Relaxed structures: Fm-3m Pt(111) on Cmcm Zr3AlN(001)

8 cells of Pt(111) on 3 of Zr3AlN(001), with [21-3] along [310]; the film is strained by +4.6% and +3.6% in the plane and −4.6% along its normal. The learned potential PET-MAD placed the film on the substrate, for up to three pairs of terminations. DFT then relaxed up to 6 Å on each side of the interface, with the rest of the substrate held and the rest of the film rigid, and the same atoms of each slab alone.

The interface (Al9N9Pt48Zr27), relaxed in r2SCAN+rVV10:
93
Lattice="5.0417 5.7634 0 -5.0417 5.7634 0 0 0 38.4" pbc="T T F"
Zr -3.362 4.277 6.974
Zr -0.001 4.277 6.974
Zr 3.36 4.277 6.974
N -1.686 5.654 7.206
N 1.675 5.654 7.206
N -0.006 11.417 7.206
Zr -3.364 7.151 7.658
Zr -0.003 7.151 7.658
Zr 3.358 7.151 7.658
Al 0.002 2.875 9.477
Zr -1.68 5.211 9.533
Zr 1.681 5.211 9.533
Al -1.679 8.638 9.477
Al 1.682 8.638 9.477
Zr 0.001 10.974 9.533
Zr -3.362 7.225 11.363
Zr -0.001 7.225 11.363
Zr 3.36 7.225 11.363
N 0 0 11.75
N -1.681 5.763 11.75
N 1.681 5.763 11.75
Zr -3.361 4.301 12.131
Zr 0 4.301 12.131
Zr 3.361 4.301 12.131
Zr 0.001 0.507 14.002
Al -1.688 2.853 13.999
Al 1.656 2.859 14.003
Zr 1.677 6.25 13.997
Zr -1.679 6.286 13.995
Al 0.029 8.628 13.99
Zr -3.328 4.314 15.933
Zr -0.043 4.289 15.94
Zr 3.364 4.269 15.893
N 1.661 5.737 16.223
N -5.022 5.757 16.209
N -1.681 5.778 16.256
Zr 0.004 7.236 16.534
Zr 3.345 7.196 16.596
Zr -3.346 7.263 16.6
Zr 1.67 5.161 18.437
Zr -0.004 11.037 18.435
Al 1.734 8.623 18.508
Al -0.165 2.825 18.551
Al -1.506 8.653 18.615
Zr -1.648 5.556 18.709
Pt 3.272 7.053 19.622
Pt -1.908 3.824 20.52
Pt 0.627 6.36 20.516
Pt 0.518 9.147 20.527
Pt 0.855 3.452 20.598
Pt 3.266 4.64 20.63
Pt -4.178 6.407 20.559
Pt -1.806 7.503 20.675
Pt -3.354 4.824 22.71
Pt 4.166 6.334 22.677
Pt 1.723 7.761 22.696
Pt -0.779 3.389 22.846
Pt 1.644 4.945 22.808
Pt -0.857 6.207 22.84
Pt 1.667 1.986 22.867
Pt -0.867 9.103 22.856
Pt -2.536 3.412 24.94
Pt 2.554 6.323 24.945
Pt 0.008 10.63 24.932
Pt -0.017 1.931 24.975
Pt 2.511 3.442 24.989
Pt 0.016 4.846 25.003
Pt -2.529 6.255 24.97
Pt 0.022 7.723 24.974
Pt -1.669 1.961 27.102
Pt 0.851 3.402 27.102
Pt -1.669 4.843 27.102
Pt 3.372 4.843 27.102
Pt -4.19 6.284 27.102
Pt 0.852 6.284 27.102
Pt -1.669 7.725 27.102
Pt 0.851 9.166 27.102
Pt 1.7 1.963 29.244
Pt -0.821 3.404 29.244
Pt -3.342 4.845 29.244
Pt 1.7 4.845 29.244
Pt -0.821 6.286 29.244
Pt 4.221 6.286 29.244
Pt 1.7 7.727 29.244
Pt -0.821 9.168 29.244
Pt 0.031 1.967 31.419
Pt -2.49 3.408 31.419
Pt 2.552 3.408 31.419
Pt 0.031 4.848 31.419
Pt -2.49 6.289 31.419
Pt 2.551 6.289 31.419
Pt 0.031 7.73 31.419
Pt 0.031 10.612 31.419

The strained slab of Fm-3m Pt(111) alone (Pt48), relaxed in r2SCAN+rVV10:
48
Lattice="5.0417 5.7634 0 -5.0417 5.7634 0 0 0 24" pbc="T T F"
Pt 0.818 3.385 6.637
Pt -1.703 4.826 6.637
Pt 3.339 4.826 6.637
Pt -4.223 6.267 6.637
Pt 0.818 6.267 6.637
Pt -1.703 7.707 6.637
Pt 3.339 7.707 6.637
Pt 0.818 9.148 6.637
Pt 1.663 1.943 8.807
Pt -0.858 3.384 8.807
Pt -3.379 4.824 8.807
Pt 1.663 4.824 8.807
Pt -0.858 6.265 8.807
Pt 4.184 6.265 8.807
Pt 1.663 7.706 8.807
Pt -0.858 9.147 8.807
Pt -0.017 1.942 10.935
Pt -2.538 3.383 10.935
Pt 2.504 3.382 10.935
Pt -0.017 4.823 10.935
Pt -2.538 6.264 10.935
Pt 2.504 6.264 10.935
Pt -0.017 7.705 10.935
Pt -0.017 10.587 10.935
Pt -1.679 1.941 13.074
Pt 0.842 3.382 13.074
Pt -1.679 4.823 13.074
Pt 3.362 4.823 13.074
Pt -4.2 6.264 13.074
Pt 0.842 6.264 13.074
Pt -1.679 7.705 13.074
Pt 0.842 9.146 13.074
Pt 1.69 1.943 15.215
Pt -0.831 3.384 15.215
Pt -3.352 4.825 15.215
Pt 1.69 4.825 15.215
Pt -0.831 6.266 15.215
Pt 4.211 6.266 15.215
Pt 1.69 7.707 15.215
Pt -0.831 9.148 15.215
Pt 0.021 1.947 17.39
Pt -2.5 3.388 17.39
Pt 2.542 3.388 17.39
Pt 0.021 4.828 17.39
Pt -2.5 6.269 17.39
Pt 2.542 6.269 17.39
Pt 0.021 7.71 17.39
Pt 0.021 10.592 17.39

The interface (Al9N9Pt48Zr27), relaxed in r2SCAN+rVV10:
93
Lattice="5.0417 5.7634 0 -5.0417 5.7634 0 0 0 38.4" pbc="T T F"
Al 0 2.862 6.844
Al -1.681 8.626 6.844
Al 1.68 8.626 6.844
Zr -1.684 5.264 7.056
Zr 1.677 5.264 7.056
Zr -0.003 11.027 7.056
Zr -3.363 7.241 8.787
Zr -0.002 7.241 8.787
Zr 3.359 7.241 8.787
N -1.683 5.746 9.191
N 1.678 5.746 9.191
N -0.003 11.509 9.191
Zr -3.363 4.288 9.548
Zr -0.002 4.288 9.548
Zr 3.359 4.288 9.548
Zr 0 0.529 11.398
Al -1.681 2.848 11.417
Al 1.68 2.848 11.417
Zr -1.681 6.293 11.398
Zr 1.681 6.293 11.398
Al 0 8.612 11.417
Zr -3.361 4.301 13.259
Zr 0 4.301 13.259
Zr 3.361 4.301 13.259
N 0 0 13.641
N -1.681 5.763 13.641
N 1.681 5.763 13.641
Zr -3.355 7.233 14.048
Zr -0.005 7.23 14.053
Zr 3.36 7.24 14.059
Zr -1.705 5.235 15.909
Zr 1.676 5.246 15.859
Zr 0.02 11.016 15.87
Al 0.01 2.85 15.989
Al -1.657 8.592 16.007
Al 1.656 8.603 16.025
N -1.703 5.731 17.929
N 1.741 5.675 17.906
N -5.001 5.764 17.893
Zr 0.045 7.16 18.137
Zr 3.388 7.233 18.068
Zr -3.351 7.237 18.166
Zr 3.358 4.339 18.533
Zr -0.015 4.306 18.649
Zr -3.474 4.355 18.891
Pt 2.046 7.757 20.335
Pt -0.239 2.208 20.357
Pt -0.567 8.419 20.467
Pt 1.992 3.738 20.688
Pt 0.239 5.889 20.715
Pt -2.938 6.669 20.717
Pt -0.338 11.094 20.746
Pt -1.812 4.259 20.869
Pt 2.959 5.454 22.817
Pt 0.478 1.166 22.901
Pt -1.912 2.544 22.892
Pt 0.509 4.118 22.925
Pt -1.916 8.403 22.914
Pt 0.658 9.842 22.875
Pt -1.869 5.646 23.046
Pt 0.618 7.105 22.99
Pt 1.414 2.661 25.078
Pt -1.087 4.081 25.12
Pt -3.618 5.568 25.104
Pt 1.434 5.554 25.105
Pt -1.072 7.043 25.146
Pt 3.922 6.951 25.083
Pt 1.468 8.504 25.111
Pt -1.08 9.899 25.077
Pt -0.225 2.683 27.241
Pt -2.746 4.124 27.241
Pt 2.296 4.124 27.241
Pt -0.225 5.565 27.241
Pt 4.816 5.565 27.241
Pt -2.746 7.006 27.241
Pt 2.296 7.006 27.241
Pt -0.225 8.447 27.241
Pt 0.623 1.244 29.382
Pt -1.897 2.685 29.382
Pt 0.623 4.126 29.382
Pt -1.897 5.567 29.382
Pt 3.144 5.567 29.382
Pt 0.623 7.008 29.382
Pt -1.897 8.448 29.382
Pt 0.623 9.889 29.382
Pt -1.046 1.248 31.557
Pt 1.475 2.688 31.557
Pt -1.046 4.129 31.557
Pt -3.567 5.57 31.557
Pt 1.475 5.57 31.557
Pt -1.046 7.011 31.557
Pt 1.475 8.452 31.557
Pt -1.046 9.893 31.557
